MnZnCd2In3 (C2/m)

This crystal was derived from VZn3Ga3 (R-3m; itself a constructed crystal) by replacing 66.7% of the Zn by Cd in an ordered pattern, then replacing Ga by In, then replacing V by Mn.

The geometry is from r2SCAN (500 eV cutoff) under symmetry constraints. Values from the hybrid HSE06 follow a separate relaxation.

Computing times, on virtual CPUs of a shared AMD EPYC server
Method | k-points | One run
r2SCAN | 8×8×8 | 3 min on 2 CPUs
r2SCAN+rVV10 | 8×8×8 | 86 s on 2 CPUs
HSE06 | 7×7×7 | 71 s on 16 CPUs
PBEsol+DMFT (w2dynamics) | 6×6×6 | not given
One run is the wall time to compute the 7-atom cell from scratch, at fixed geometry with those k-points, plus any analysis of its bands, orbitals and charges, which differs between methods. DMFT's k-points and times are for primitive cells, which can have fewer atoms, and one run covers its bands and all the iterations of its loop.

A machine-learned potential finds that this structure, once disturbed, distorts and gains at least 61 meV per atom. r2SCAN tends to overstate a metal's moments. The formation energy's elemental references include antiferromagnetic fcc Mn. HSE06 tends to make a metal's bands too wide and its moments too large, so a GGA is often nearer to measurement. The density of states is a broadened average over interpolated bands, and can be 20% or more from the value at the Fermi level itself. Bulk MnZnCd2In3 was computed with parallel spins. At its relaxed geometry under PBEsol, the lower of two antiparallel starts ends about 60 meV per magnetic atom higher, and no other order was tried.

data_MnZnCd2In3
_symmetry_space_group_name_H-M 'C2/m'
_symmetry_Int_Tables_number 12
_cell_length_a 10.298
_cell_length_b 6.179
_cell_length_c 6.011
_cell_angle_alpha 90
_cell_angle_beta 125.42
_cell_angle_gamma 90
loop_
_atom_site_label
_atom_site_fract_x
_atom_site_fract_y
_atom_site_fract_z
Mn1 0 0 0
Cd1 0.25 0.25 0
Zn1 0 0 0.5
In1 0.25 0.25 0.5
In2 0 0.5 0

At 0 K, PBEsol in a DFT program finds a vibration that is very soft or unstable. In r2SCAN it is unstable against its elements.

Property | Method and value
Formation energy (eV/atom) | r2SCAN gives 0.077, HSE06 gives 0.076
Spin moment per atom (μB) | r2SCAN gives 0.54, HSE06 gives 0.61
Volume per atom (Å³) | r2SCAN gives 22.26, HSE06 gives 23.24
Density of states at E_F (states/eV per atom) | r2SCAN gives 0.38, HSE06 gives 0.39

It has no band gap in r2SCAN, and the states at the Fermi level are mainly In p and Mn d. It has none in HSE06 either. With 10×10×10 k-points in place of 8×8×8, r2SCAN gives a density of states at E_F of 0.42 states/eV per atom. Dynamical mean-field theory (PBEsol+DMFT in w2dynamics; U = 6 eV and J = 0.76 eV on Mn d) describes the paramagnet at 600 K. Such results depend on U and J. The paramagnet is a bad metal, in which d electrons of Mn scatter too strongly to form quasiparticles, so it has no mass enhancement. It has unscreened d moments of up to 3.5 μB.